Relaxed surfaces of Lu5Sc5Ir8Si20 (Amm2)

Miller indices refer to the conventional cell with roughly a = 4.2 Å, b = 17.7 Å, c = 17.7 Å. A slab's termination, or an adsorbate's site, needn't be the most stable one. Unless it was free, the lattice is the bulk crystal's, which may come from another functional.

A (010) slab (16 Ir, 10 Lu, 10 Sc and 40 Si atoms), relaxed in RPBE:
76
Lattice="8.3679 0 0 0 17.7255 0 0 0 24.1082" pbc="T T F"
Si 2.96 12.528 7.419
Si 5.447 12.528 7.419
Sc 1.791 15.012 7.954
Sc 6.616 15.012 7.954
Si 1.904 10.789 8.571
Si 6.503 10.789 8.571
Si 0.019 12.928 8.643
Si 0.019 16.953 8.695
Lu 4.203 2.027 8.951
Lu 0.019 2.177 8.971
Si 4.203 16.604 9.006
Si 4.203 7.734 9.072
Si 0.019 7.661 9.155
Si 4.203 14.007 9.206
Si 0.019 5.233 9.406
Si 4.203 5.275 9.362
Ir 2.117 17.539 9.609
Ir 6.29 17.539 9.609
Ir 2.105 8.68 9.816
Ir 6.302 8.68 9.816
Ir 2.128 4.091 9.853
Ir 6.279 4.091 9.853
Ir 2.14 13.106 9.92
Ir 6.267 13.106 9.92
Sc 4.203 10.916 10.258
Sc 0.019 10.781 10.489
Si 2.092 6.327 10.633
Si 6.315 6.327 10.633
Si 2.124 1.892 10.848
Si 6.283 1.892 10.848
Si 2.201 15.494 10.828
Si 6.206 15.494 10.828
Lu 0.019 13.889 11.83
Sc 4.203 3.739 12.002
Lu 4.203 7.75 11.983
Si 2.111 9.66 12.041
Si 6.295 9.66 12.041
Si 2.111 12.005 12.041
Si 6.295 12.005 12.041
Lu 0.019 17.608 11.997
Sc 0.019 3.739 12.079
Lu 0.019 7.75 12.099
Lu 4.203 17.608 12.085
Lu 4.203 13.889 12.252
Si 2.099 1.892 13.234
Si 6.308 1.892 13.234
Si 2.022 15.494 13.254
Si 6.385 15.494 13.254
Si 2.131 6.327 13.449
Si 6.276 6.327 13.449
Sc 4.203 10.781 13.592
Sc 0.019 10.916 13.824
Ir 2.095 4.091 14.229
Ir 6.312 4.091 14.229
Ir 2.083 13.106 14.161
Ir 6.324 13.106 14.161
Ir 2.118 8.68 14.266
Ir 6.289 8.68 14.266
Ir 2.106 17.539 14.473
Ir 6.3 17.539 14.473
Si 4.203 5.233 14.676
Si 0.019 5.275 14.72
Si 4.203 7.661 14.926
Si 0.019 14.007 14.876
Si 0.019 7.734 15.009
Lu 0.019 2.027 15.131
Lu 4.203 2.177 15.111
Si 0.019 16.604 15.076
Si 4.203 12.928 15.439
Si 4.203 16.953 15.387
Si 2.319 10.789 15.511
Si 6.087 10.789 15.511
Sc 2.432 15.012 16.127
Sc 5.975 15.012 16.127
Si 1.263 12.528 16.663
Si 7.144 12.528 16.663

A (010) slab with H added as an adsorbate (1 H, 16 Ir, 10 Lu, 10 Sc and 40 Si atoms), relaxed in RPBE with the first 44 atoms held:
77
Lattice="8.3679 0 0 0 17.7255 0 0 0 24.1082" pbc="T T F"
Si 2.96 12.528 6.169
Si 5.447 12.528 6.169
Sc 1.791 15.012 6.704
Sc 6.616 15.012 6.704
Si 1.904 10.789 7.321
Si 6.503 10.789 7.321
Si 0.019 12.928 7.393
Si 0.019 16.953 7.445
Lu 4.203 2.027 7.701
Lu 0.019 2.177 7.721
Si 4.203 7.734 7.822
Si 4.203 16.604 7.756
Si 0.019 7.661 7.905
Si 4.203 14.007 7.956
Si 4.203 5.275 8.112
Si 0.019 5.233 8.156
Ir 2.117 17.539 8.359
Ir 6.29 17.539 8.359
Ir 2.128 4.091 8.603
Ir 6.279 4.091 8.603
Ir 2.105 8.68 8.566
Ir 6.302 8.68 8.566
Ir 2.14 13.106 8.67
Ir 6.267 13.106 8.67
Sc 4.203 10.916 9.008
Sc 0.019 10.781 9.239
Si 2.092 6.327 9.383
Si 6.315 6.327 9.383
Si 2.124 1.892 9.598
Si 6.283 1.892 9.598
Si 2.201 15.494 9.578
Si 6.206 15.494 9.578
Lu 0.019 13.889 10.58
Lu 4.203 7.75 10.733
Lu 0.019 17.608 10.747
Sc 0.019 3.739 10.829
Sc 4.203 3.739 10.752
Lu 0.019 7.75 10.849
Si 2.111 9.66 10.791
Si 6.295 9.66 10.791
Si 2.111 12.005 10.791
Si 6.295 12.005 10.791
Lu 4.203 17.608 10.835
Lu 4.203 13.889 11.002
Si 2.109 1.906 11.974
Si 6.302 1.89 11.994
Si 2.022 15.485 11.999
Si 6.384 15.49 11.997
Si 2.131 6.214 12.09
Si 6.277 6.296 12.155
Sc 4.201 10.781 12.34
Sc 0.014 10.914 12.567
Ir 2.088 13.1 12.913
Ir 6.329 13.112 12.909
Ir 6.31 4.073 13.009
Ir 2.11 8.633 12.994
Ir 6.286 8.675 13.007
Ir 2.095 4.055 13.123
Ir 2.108 17.534 13.195
Ir 6.303 17.527 13.216
Si 4.23 5.232 13.455
Si 8.355 5.271 13.507
Si 0.025 13.995 13.639
Si 4.205 7.647 13.665
Si 0.006 7.72 13.754
Lu 0.028 2.059 13.906
Lu 4.201 2.177 13.9
Si 0.027 16.619 13.85
Si 4.2 16.945 14.127
Si 4.211 12.923 14.188
Si 2.305 10.731 14.253
Si 6.082 10.773 14.263
H 2.081 3.257 14.647
Sc 2.427 15.003 14.874
Sc 5.986 15.011 14.877
Si 1.271 12.496 15.4
Si 7.144 12.518 15.407

A (010) slab with H added as an adsorbate (1 H, 16 Ir, 10 Lu, 10 Sc and 40 Si atoms), relaxed in RPBE with the first 44 atoms held:
77
Lattice="8.3679 0 0 0 17.7255 0 0 0 24.1082" pbc="T T F"
Si 2.96 12.528 6.169
Si 5.447 12.528 6.169
Sc 1.791 15.012 6.704
Sc 6.616 15.012 6.704
Si 1.904 10.789 7.321
Si 6.503 10.789 7.321
Si 0.019 12.928 7.393
Si 0.019 16.953 7.445
Lu 4.203 2.027 7.701
Lu 0.019 2.177 7.721
Si 4.203 7.734 7.822
Si 4.203 16.604 7.756
Si 0.019 7.661 7.905
Si 4.203 14.007 7.956
Si 4.203 5.275 8.112
Si 0.019 5.233 8.156
Ir 2.117 17.539 8.359
Ir 6.29 17.539 8.359
Ir 2.128 4.091 8.603
Ir 6.279 4.091 8.603
Ir 2.105 8.68 8.566
Ir 6.302 8.68 8.566
Ir 2.14 13.106 8.67
Ir 6.267 13.106 8.67
Sc 4.203 10.916 9.008
Sc 0.019 10.781 9.239
Si 2.092 6.327 9.383
Si 6.315 6.327 9.383
Si 2.124 1.892 9.598
Si 6.283 1.892 9.598
Si 2.201 15.494 9.578
Si 6.206 15.494 9.578
Lu 0.019 13.889 10.58
Lu 4.203 7.75 10.733
Lu 0.019 17.608 10.747
Sc 0.019 3.739 10.829
Sc 4.203 3.739 10.752
Lu 0.019 7.75 10.849
Si 2.111 9.66 10.791
Si 6.295 9.66 10.791
Si 2.111 12.005 10.791
Si 6.295 12.005 10.791
Lu 4.203 17.608 10.835
Lu 4.203 13.889 11.002
Si 2.101 1.894 11.981
Si 6.299 1.895 11.979
Si 2.017 15.504 11.988
Si 6.383 15.499 11.998
Si 2.132 6.314 12.187
Si 6.277 6.314 12.182
Sc 4.21 10.792 12.336
Sc 0.046 10.867 12.498
Ir 2.042 13.113 12.947
Ir 6.321 13.087 12.932
Ir 2.094 4.085 12.983
Ir 6.315 4.086 12.98
Ir 2.127 8.663 13.016
Ir 6.3 8.66 13.011
Ir 2.091 17.543 13.211
Ir 6.287 17.547 13.211
Si 4.204 5.226 13.42
Si 0.021 5.258 13.493
Si 8.346 14.115 13.559
Si 4.214 7.65 13.674
Si 0.03 7.72 13.763
Lu 0.016 2.04 13.878
Lu 4.202 2.191 13.863
Si 0.002 16.635 13.862
Si 4.19 16.98 14.142
Si 6.146 10.772 14.226
Si 4.181 12.983 14.163
Si 2.416 10.72 14.321
Sc 2.428 15.074 14.851
Sc 5.953 15.058 14.87
Si 1.099 12.413 15.179
Si 7.065 12.557 15.441
H 1.782 13.358 16.224

A (010) slab with CH3 added as an adsorbate (1 C, 3 H, 16 Ir, 10 Lu, 10 Sc and 40 Si atoms), relaxed in RPBE with the first 44 atoms held:
80
Lattice="8.3679 0 0 0 17.7255 0 0 0 24.1082" pbc="T T F"
Si 2.96 12.528 6.169
Si 5.447 12.528 6.169
Sc 1.791 15.012 6.704
Sc 6.616 15.012 6.704
Si 1.904 10.789 7.321
Si 6.503 10.789 7.321
Si 0.019 12.928 7.393
Si 0.019 16.953 7.445
Lu 4.203 2.027 7.701
Lu 0.019 2.177 7.721
Si 4.203 7.734 7.822
Si 4.203 16.604 7.756
Si 0.019 7.661 7.905
Si 4.203 14.007 7.956
Si 4.203 5.275 8.112
Si 0.019 5.233 8.156
Ir 2.117 17.539 8.359
Ir 6.29 17.539 8.359
Ir 2.128 4.091 8.603
Ir 6.279 4.091 8.603
Ir 2.105 8.68 8.566
Ir 6.302 8.68 8.566
Ir 2.14 13.106 8.67
Ir 6.267 13.106 8.67
Sc 4.203 10.916 9.008
Sc 0.019 10.781 9.239
Si 2.092 6.327 9.383
Si 6.315 6.327 9.383
Si 2.124 1.892 9.598
Si 6.283 1.892 9.598
Si 2.201 15.494 9.578
Si 6.206 15.494 9.578
Lu 0.019 13.889 10.58
Lu 4.203 7.75 10.733
Lu 0.019 17.608 10.747
Sc 0.019 3.739 10.829
Sc 4.203 3.739 10.752
Lu 0.019 7.75 10.849
Si 2.111 9.66 10.791
Si 6.295 9.66 10.791
Si 2.111 12.005 10.791
Si 6.295 12.005 10.791
Lu 4.203 17.608 10.835
Lu 4.203 13.889 11.002
Si 2.104 1.895 11.978
Si 6.3 1.89 11.98
Si 2.024 15.503 11.992
Si 6.395 15.498 11.994
Si 2.129 6.313 12.185
Si 6.275 6.306 12.175
Sc 4.208 10.79 12.335
Sc 0.007 10.87 12.514
Ir 2.063 13.096 12.918
Ir 2.092 4.083 12.981
Ir 6.312 4.08 12.982
Ir 2.112 8.664 13.012
Ir 6.288 8.652 13.01
Ir 6.341 13.096 12.97
Ir 2.099 17.547 13.209
Ir 6.297 17.538 13.214
Si 4.203 5.222 13.422
Si 0.018 5.257 13.485
Si 0.038 14.104 13.565
Si 4.198 7.644 13.667
Si 0.017 7.715 13.76
Lu 0.017 2.035 13.875
Lu 4.202 2.192 13.862
Si 0.019 16.634 13.876
Si 4.185 13 14.135
Si 2.3 10.776 14.232
Si 4.193 16.987 14.151
Si 6.024 10.7 14.314
Sc 5.955 15.083 14.845
Sc 2.424 15.062 14.862
Si 7.29 12.396 15.232
Si 1.33 12.55 15.407
C 6.602 13.369 16.796
H 5.507 13.545 16.78
H 7.167 14.304 16.991
H 6.783 12.742 17.679

A (010) slab with CH3 added as an adsorbate (1 C, 3 H, 16 Ir, 10 Lu, 10 Sc and 40 Si atoms), relaxed in RPBE with the first 44 atoms held:
80
Lattice="8.3679 0 0 0 17.7255 0 0 0 24.1082" pbc="T T F"
Si 2.96 12.528 6.169
Si 5.447 12.528 6.169
Sc 1.791 15.012 6.704
Sc 6.616 15.012 6.704
Si 1.904 10.789 7.321
Si 6.503 10.789 7.321
Si 0.019 12.928 7.393
Si 0.019 16.953 7.445
Lu 4.203 2.027 7.701
Lu 0.019 2.177 7.721
Si 4.203 7.734 7.822
Si 4.203 16.604 7.756
Si 0.019 7.661 7.905
Si 4.203 14.007 7.956
Si 4.203 5.275 8.112
Si 0.019 5.233 8.156
Ir 2.117 17.539 8.359
Ir 6.29 17.539 8.359
Ir 2.128 4.091 8.603
Ir 6.279 4.091 8.603
Ir 2.105 8.68 8.566
Ir 6.302 8.68 8.566
Ir 2.14 13.106 8.67
Ir 6.267 13.106 8.67
Sc 4.203 10.916 9.008
Sc 0.019 10.781 9.239
Si 2.092 6.327 9.383
Si 6.315 6.327 9.383
Si 2.124 1.892 9.598
Si 6.283 1.892 9.598
Si 2.201 15.494 9.578
Si 6.206 15.494 9.578
Lu 0.019 13.889 10.58
Lu 4.203 7.75 10.733
Lu 0.019 17.608 10.747
Sc 0.019 3.739 10.829
Sc 4.203 3.739 10.752
Lu 0.019 7.75 10.849
Si 2.111 9.66 10.791
Si 6.295 9.66 10.791
Si 2.111 12.005 10.791
Si 6.295 12.005 10.791
Lu 4.203 17.608 10.835
Lu 4.203 13.889 11.002
Si 2.104 1.88 11.981
Si 6.302 1.879 11.982
Si 2.025 15.492 12
Si 6.382 15.49 12
Si 2.132 6.32 12.173
Si 6.275 6.319 12.172
Sc 4.202 10.79 12.336
Sc 0.02 10.907 12.573
Ir 2.081 13.111 12.909
Ir 6.322 13.109 12.911
Ir 2.101 4.075 12.963
Ir 6.305 4.074 12.963
Ir 2.116 8.664 12.979
Ir 6.288 8.664 12.981
Ir 2.103 17.534 13.22
Ir 6.304 17.532 13.221
Si 4.204 5.235 13.406
Si 0.018 5.308 13.401
Si 4.202 7.684 13.659
Si 0.018 13.988 13.65
Lu 0.02 2.052 13.876
Lu 4.202 2.182 13.863
Si 0.02 16.612 13.861
Si 0.02 7.77 13.999
Si 4.203 16.952 14.143
Si 4.2 12.932 14.184
Si 2.315 10.748 14.259
Si 6.091 10.748 14.259
Sc 2.421 15.012 14.875
Sc 5.982 15.01 14.876
Si 1.267 12.509 15.402
Si 7.138 12.508 15.404
C 0.025 7.761 15.925
H 0.924 7.252 16.3
H 7.497 7.255 16.311
H 0.03 8.798 16.292

A (010) slab with OH added as an adsorbate (1 H, 16 Ir, 10 Lu, 1 O, 10 Sc and 40 Si atoms), relaxed in RPBE with the first 44 atoms held:
78
Lattice="8.3679 0 0 0 17.7255 0 0 0 24.1082" pbc="T T F"
Si 2.96 12.528 6.169
Si 5.447 12.528 6.169
Sc 1.791 15.012 6.704
Sc 6.616 15.012 6.704
Si 1.904 10.789 7.321
Si 6.503 10.789 7.321
Si 0.019 12.928 7.393
Si 0.019 16.953 7.444
Lu 4.203 2.026 7.701
Lu 0.019 2.177 7.721
Si 4.203 7.734 7.822
Si 4.203 16.604 7.756
Si 0.019 7.662 7.905
Si 4.203 14.007 7.956
Si 4.203 5.275 8.112
Si 0.019 5.233 8.156
Ir 2.116 17.539 8.359
Ir 6.29 17.539 8.359
Ir 2.128 4.091 8.603
Ir 6.279 4.091 8.603
Ir 2.105 8.68 8.566
Ir 6.302 8.68 8.566
Ir 2.14 13.106 8.67
Ir 6.267 13.106 8.67
Sc 4.203 10.916 9.008
Sc 0.019 10.781 9.239
Si 2.092 6.327 9.383
Si 6.315 6.327 9.383
Si 2.124 1.892 9.598
Si 6.283 1.892 9.598
Si 2.201 15.494 9.578
Si 6.206 15.494 9.578
Lu 0.019 13.889 10.58
Lu 4.203 7.75 10.733
Lu 0.019 17.608 10.747
Sc 0.019 3.739 10.829
Sc 4.203 3.739 10.752
Lu 0.019 7.75 10.848
Si 2.111 9.66 10.791
Si 6.295 9.66 10.791
Si 2.111 12.005 10.791
Si 6.295 12.005 10.791
Lu 4.203 17.608 10.835
Lu 4.203 13.889 11.002
Si 2.111 1.896 11.978
Si 6.295 1.896 11.978
Si 2.04 15.473 12.041
Si 6.367 15.473 12.041
Si 2.134 6.304 12.187
Si 6.273 6.304 12.187
Sc 4.203 10.766 12.328
Sc 0.019 10.902 12.581
Ir 2.052 13.112 12.907
Ir 6.355 13.112 12.907
Ir 2.096 4.074 12.987
Ir 6.311 4.074 12.987
Ir 2.115 8.662 13.007
Ir 6.291 8.662 13.007
Ir 2.077 17.556 13.21
Ir 6.33 17.556 13.21
Si 4.203 5.2 13.441
Si 0.019 5.252 13.479
Si 4.203 7.64 13.67
Si 0.019 14.061 13.677
Si 4.203 16.743 13.744
Si 0.019 7.714 13.751
Lu 0.019 2.004 13.891
Lu 4.203 2.085 13.875
Si 0.019 16.587 13.876
Si 4.203 12.995 14.036
Si 2.329 10.769 14.258
Si 6.078 10.769 14.258
Sc 2.642 14.995 15.128
Sc 5.765 14.995 15.128
Si 1.274 12.525 15.399
Si 7.133 12.525 15.399
O 4.203 15.285 16.58
H 4.203 14.658 17.323

A (010) slab with OH added as an adsorbate (1 H, 16 Ir, 10 Lu, 1 O, 10 Sc and 40 Si atoms), relaxed in RPBE with the first 44 atoms held:
78
Lattice="8.3679 0 0 0 17.7255 0 0 0 24.1082" pbc="T T F"
Si 2.96 12.528 6.169
Si 5.447 12.528 6.169
Sc 1.791 15.012 6.704
Sc 6.616 15.012 6.704
Si 1.904 10.789 7.321
Si 6.503 10.789 7.321
Si 0.019 12.928 7.393
Si 0.019 16.953 7.444
Lu 4.203 2.026 7.701
Lu 0.019 2.177 7.721
Si 4.203 7.734 7.822
Si 4.203 16.604 7.756
Si 0.019 7.662 7.905
Si 4.203 14.007 7.956
Si 4.203 5.275 8.112
Si 0.019 5.233 8.156
Ir 2.116 17.539 8.359
Ir 6.29 17.539 8.359
Ir 2.128 4.091 8.603
Ir 6.279 4.091 8.603
Ir 2.105 8.68 8.566
Ir 6.302 8.68 8.566
Ir 2.14 13.106 8.67
Ir 6.267 13.106 8.67
Sc 4.203 10.916 9.008
Sc 0.019 10.781 9.239
Si 2.092 6.327 9.383
Si 6.315 6.327 9.383
Si 2.124 1.892 9.598
Si 6.283 1.892 9.598
Si 2.201 15.494 9.578
Si 6.206 15.494 9.578
Lu 0.019 13.889 10.58
Lu 4.203 7.75 10.733
Lu 0.019 17.608 10.747
Sc 0.019 3.739 10.829
Sc 4.203 3.739 10.752
Lu 0.019 7.75 10.848
Si 2.111 9.66 10.791
Si 6.295 9.66 10.791
Si 2.111 12.005 10.791
Si 6.295 12.005 10.791
Lu 4.203 17.608 10.835
Lu 4.203 13.889 11.002
Si 2.108 1.877 11.935
Si 2.014 15.467 11.989
Si 6.387 15.49 12.003
Si 6.293 1.901 12.087
Si 6.277 6.311 12.161
Si 2.138 6.37 12.159
Sc 4.204 10.786 12.338
Sc 0.016 10.914 12.563
Ir 2.084 4.142 12.842
Ir 2.086 13.1 12.913
Ir 6.329 13.111 12.91
Ir 6.299 4.096 13.004
Ir 2.114 8.692 13.019
Ir 6.282 8.676 13.01
Ir 2.118 17.519 13.167
Ir 6.318 17.521 13.219
Si 4.208 5.245 13.39
Si 0 5.304 13.418
Si 0.026 14.002 13.627
Si 4.199 7.67 13.671
Si 0.014 7.75 13.752
Si 0.032 16.607 13.854
Lu 0.275 2.057 14.06
Lu 3.919 2.179 14.073
Si 4.218 16.941 14.107
Si 4.21 12.934 14.188
Si 2.317 10.791 14.262
Si 6.087 10.788 14.259
Sc 2.43 15.021 14.861
Sc 5.985 15.006 14.889
O 2.073 2.423 15.443
Si 1.271 12.532 15.419
Si 7.148 12.525 15.411
H 2.04 3.317 15.83

A (010) slab with OH added as an adsorbate (1 H, 16 Ir, 10 Lu, 1 O, 10 Sc and 40 Si atoms), relaxed in RPBE with the first 44 atoms held:
78
Lattice="8.3679 0 0 0 17.7255 0 0 0 24.1082" pbc="T T F"
Si 2.96 12.528 6.169
Si 5.447 12.528 6.169
Sc 1.791 15.012 6.704
Sc 6.616 15.012 6.704
Si 1.904 10.789 7.321
Si 6.503 10.789 7.321
Si 0.019 12.928 7.393
Si 0.019 16.953 7.444
Lu 4.203 2.026 7.701
Lu 0.019 2.177 7.721
Si 4.203 7.734 7.822
Si 4.203 16.604 7.756
Si 0.019 7.662 7.905
Si 4.203 14.007 7.956
Si 4.203 5.275 8.112
Si 0.019 5.233 8.156
Ir 2.116 17.539 8.359
Ir 6.29 17.539 8.359
Ir 2.128 4.091 8.603
Ir 6.279 4.091 8.603
Ir 2.105 8.68 8.566
Ir 6.302 8.68 8.566
Ir 2.14 13.106 8.67
Ir 6.267 13.106 8.67
Sc 4.203 10.916 9.008
Sc 0.019 10.781 9.239
Si 2.092 6.327 9.383
Si 6.315 6.327 9.383
Si 2.124 1.892 9.598
Si 6.283 1.892 9.598
Si 2.201 15.494 9.578
Si 6.206 15.494 9.578
Lu 0.019 13.889 10.58
Lu 4.203 7.75 10.733
Lu 0.019 17.608 10.747
Sc 0.019 3.739 10.829
Sc 4.203 3.739 10.752
Lu 0.019 7.75 10.848
Si 2.111 9.66 10.791
Si 6.295 9.66 10.791
Si 2.111 12.005 10.791
Si 6.295 12.005 10.791
Lu 4.203 17.608 10.835
Lu 4.203 13.889 11.002
Si 2.093 1.888 12.004
Si 6.315 1.888 12.005
Si 2.017 15.48 12.001
Si 6.39 15.481 12
Si 2.133 6.339 12.178
Si 6.274 6.339 12.178
Sc 4.204 10.786 12.339
Sc 0.019 10.914 12.563
Ir 2.102 4.103 12.937
Ir 6.305 4.103 12.938
Ir 2.084 13.105 12.912
Ir 6.323 13.107 12.911
Ir 2.12 8.684 13.015
Ir 6.287 8.683 13.015
Ir 2.117 17.525 13.195
Ir 6.289 17.525 13.196
Si 4.203 5.242 13.414
Si 0.019 5.307 13.413
Si 0.019 14.001 13.621
Si 4.203 7.67 13.675
Si 0.02 7.751 13.753
Si 0.019 16.583 13.784
Lu 4.203 2.183 13.872
Lu 0.022 2.059 14.146
Si 4.204 12.934 14.188
Si 4.203 16.962 14.155
Si 2.317 10.789 14.261
Si 6.09 10.789 14.261
Sc 2.427 15.016 14.882
Sc 5.979 15.016 14.882
Si 1.263 12.53 15.413
Si 7.139 12.531 15.415
O 0.038 2.259 16.139
H 0.039 2.727 16.979

A (010) slab (16 Ir, 10 Lu, 10 Sc and 40 Si atoms), relaxed in RPBE with the first 44 atoms held:
76
Lattice="8.3679 0 0 0 17.7255 0 0 0 24.1082" pbc="T T F"
Si 2.96 12.528 6.169
Si 5.447 12.528 6.169
Sc 1.791 15.012 6.704
Sc 6.616 15.012 6.704
Si 1.904 10.789 7.321
Si 6.503 10.789 7.321
Si 0.019 12.928 7.393
Si 0.019 16.953 7.444
Lu 4.203 2.026 7.701
Lu 0.019 2.177 7.721
Si 4.203 7.734 7.822
Si 4.203 16.604 7.756
Si 0.019 7.662 7.905
Si 4.203 14.007 7.956
Si 4.203 5.275 8.112
Si 0.019 5.233 8.156
Ir 2.116 17.539 8.359
Ir 6.29 17.539 8.359
Ir 2.128 4.091 8.603
Ir 6.279 4.091 8.603
Ir 2.105 8.68 8.566
Ir 6.302 8.68 8.566
Ir 2.14 13.106 8.67
Ir 6.267 13.106 8.67
Sc 4.203 10.916 9.008
Sc 0.019 10.781 9.239
Si 2.092 6.327 9.383
Si 6.315 6.327 9.383
Si 2.124 1.892 9.598
Si 6.283 1.892 9.598
Si 2.201 15.494 9.578
Si 6.206 15.494 9.578
Lu 0.019 13.889 10.58
Lu 4.203 7.75 10.733
Lu 0.019 17.608 10.747
Sc 0.019 3.739 10.829
Sc 4.203 3.739 10.752
Lu 0.019 7.75 10.848
Si 2.111 9.66 10.791
Si 6.295 9.66 10.791
Si 2.111 12.005 10.791
Si 6.295 12.005 10.791
Lu 4.203 17.608 10.835
Lu 4.203 13.889 11.002
Si 2.109 1.892 11.982
Si 6.298 1.892 11.982
Si 2.034 15.495 11.999
Si 6.373 15.495 11.999
Si 2.13 6.321 12.192
Si 6.277 6.321 12.192
Sc 4.203 10.783 12.339
Sc 0.019 10.916 12.561
Ir 2.081 13.11 12.911
Ir 6.326 13.11 12.911
Ir 2.094 4.087 12.979
Ir 6.312 4.087 12.979
Ir 2.117 8.674 13.014
Ir 6.29 8.674 13.014
Ir 2.101 17.543 13.219
Ir 6.306 17.543 13.219
Si 4.203 5.234 13.419
Si 0.019 5.27 13.476
Si 0.019 13.993 13.642
Si 4.203 7.665 13.675
Si 0.019 7.733 13.76
Lu 0.019 2.032 13.877
Lu 4.203 2.182 13.864
Si 0.019 16.608 13.85
Si 4.203 16.955 14.134
Si 4.203 12.945 14.179
Si 2.312 10.784 14.254
Si 6.095 10.784 14.254
Sc 2.424 15.021 14.875
Sc 5.983 15.021 14.875
Si 1.268 12.528 15.416
Si 7.139 12.528 15.416

A (010) slab (16 Ir, 10 Lu, 10 Sc and 40 Si atoms), relaxed in r2SCAN:
76
Lattice="8.2755 0 0 0 17.5569 0 0 0 24.024" pbc="T T F"
Si 2.93 12.413 7.433
Si 5.383 12.413 7.433
Sc 1.773 14.874 7.943
Sc 6.54 14.874 7.943
Si 1.881 10.692 8.564
Si 6.432 10.692 8.564
Si 0.019 12.807 8.645
Si 0.019 16.809 8.669
Lu 4.157 2.009 8.943
Lu 0.019 2.167 8.963
Si 4.157 16.451 8.997
Si 0.019 7.591 9.147
Si 4.157 7.663 9.066
Si 4.157 13.866 9.194
Si 0.019 5.189 9.416
Si 4.157 5.225 9.362
Ir 2.09 17.367 9.589
Ir 6.223 17.367 9.589
Ir 2.08 8.605 9.798
Ir 6.233 8.605 9.798
Ir 2.104 4.05 9.853
Ir 6.209 4.05 9.853
Ir 2.114 12.982 9.901
Ir 6.199 12.982 9.901
Sc 4.157 10.803 10.232
Sc 0.019 10.672 10.462
Si 2.071 6.277 10.578
Si 6.242 6.277 10.578
Si 2.099 1.861 10.817
Si 6.214 1.861 10.817
Si 2.177 15.346 10.8
Si 6.136 15.346 10.8
Lu 0.019 13.75 11.792
Lu 4.157 7.669 11.944
Sc 0.019 3.667 12.041
Sc 4.157 3.667 11.956
Si 2.088 9.566 11.999
Si 6.225 9.566 11.999
Si 2.088 11.891 11.999
Si 6.225 11.891 11.999
Lu 0.019 17.437 11.953
Lu 4.157 17.437 12.044
Lu 0.019 7.669 12.053
Lu 4.157 13.75 12.205
Si 2.076 1.861 13.18
Si 6.237 1.861 13.18
Si 1.998 15.346 13.197
Si 6.315 15.346 13.197
Si 2.105 6.277 13.419
Si 6.208 6.277 13.419
Sc 4.157 10.672 13.535
Sc 0.019 10.803 13.765
Ir 2.071 4.05 14.144
Ir 6.242 4.05 14.144
Ir 2.061 12.982 14.096
Ir 6.252 12.982 14.096
Ir 2.095 8.605 14.199
Ir 6.218 8.605 14.199
Ir 2.085 17.367 14.408
Ir 6.228 17.367 14.408
Si 0.019 5.225 14.635
Si 4.157 5.189 14.581
Si 4.157 7.591 14.85
Si 0.019 13.866 14.803
Si 0.019 7.663 14.931
Lu 4.157 2.167 15.034
Si 0.019 16.451 15
Lu 0.019 2.009 15.054
Si 4.157 16.809 15.328
Si 2.294 10.692 15.433
Si 6.019 10.692 15.433
Si 4.157 12.807 15.352
Sc 2.403 14.874 16.055
Sc 5.91 14.874 16.055
Si 1.246 12.413 16.564
Si 7.067 12.413 16.564

A (010) slab with H added as an adsorbate (1 H, 16 Ir, 10 Lu, 10 Sc and 40 Si atoms), relaxed in r2SCAN with the first 44 atoms held:
77
Lattice="8.2755 0 0 0 17.5569 0 0 0 24.024" pbc="T T F"
Si 2.93 12.413 6.183
Si 5.383 12.413 6.183
Sc 1.773 14.874 6.693
Sc 6.54 14.874 6.693
Si 1.881 10.692 7.314
Si 6.432 10.692 7.314
Si 0.019 12.807 7.395
Si 0.019 16.809 7.419
Lu 4.157 2.009 7.693
Lu 0.019 2.167 7.713
Si 4.157 16.451 7.747
Si 4.157 7.663 7.816
Si 0.019 7.591 7.897
Si 4.157 13.866 7.944
Si 4.157 5.225 8.112
Si 0.019 5.189 8.166
Ir 2.09 17.367 8.339
Ir 6.223 17.367 8.339
Ir 2.08 8.605 8.548
Ir 6.233 8.605 8.548
Ir 2.104 4.05 8.603
Ir 6.209 4.05 8.603
Ir 2.114 12.982 8.651
Ir 6.199 12.982 8.651
Sc 4.157 10.803 8.982
Sc 0.019 10.672 9.212
Si 2.071 6.277 9.328
Si 6.242 6.277 9.328
Si 2.177 15.346 9.55
Si 6.136 15.346 9.55
Si 2.099 1.861 9.567
Si 6.214 1.861 9.567
Lu 0.019 13.75 10.542
Sc 4.157 3.667 10.706
Lu 4.157 7.669 10.694
Si 2.088 9.566 10.749
Si 6.225 9.566 10.749
Si 2.088 11.891 10.749
Si 6.225 11.891 10.749
Lu 0.019 17.437 10.703
Sc 0.019 3.667 10.791
Lu 0.019 7.669 10.803
Lu 4.157 17.437 10.794
Lu 4.157 13.75 10.955
Si 2.08 1.876 11.922
Si 6.237 1.862 11.945
Si 1.994 15.335 11.946
Si 6.318 15.338 11.944
Si 2.104 6.174 12.078
Si 6.207 6.249 12.126
Sc 4.154 10.66 12.294
Sc 0.015 10.795 12.529
Ir 2.065 12.967 12.846
Ir 6.255 12.977 12.843
Ir 6.24 4.038 12.928
Ir 2.09 8.569 12.928
Ir 6.216 8.605 12.935
Ir 2.073 4.019 13.046
Ir 2.089 17.355 13.132
Ir 6.227 17.347 13.151
Si 4.182 5.186 13.371
Si 8.264 5.224 13.418
Si 4.16 7.573 13.59
Si 0.022 13.861 13.561
Si 0.008 7.648 13.674
Lu 0.031 2.039 13.833
Lu 4.154 2.167 13.827
Si 0.025 16.468 13.758
Si 4.161 12.791 14.112
Si 4.152 16.805 14.066
Si 2.288 10.644 14.183
Si 6.013 10.68 14.19
H 2.058 3.225 14.556
Sc 2.404 14.859 14.801
Sc 5.91 14.869 14.803
Si 1.247 12.384 15.302
Si 7.068 12.408 15.311
